Relaxed crystal structures

Sr6Co5O15 (R32), relaxed in r2SCAN:
{"group": "R32", "cell": {"a": 9.512, "c": 12.271}, "sites": [["Sr", "9d", 0.3589, 0, 0], ["Sr", "9e", 0.679, 0, 0.5], ["Co", "3a", 0, 0, 0], ["Co", "6c", 0, 0, 0.2057], ["Co", "6c", 0, 0, 0.4043], ["O", "9e", 0.1553, 0, 0.5], ["O", "18f", 0.0135, 0.8524, 0.692], ["O", "18f", 0.0354, 0.1615, 0.1063]]}
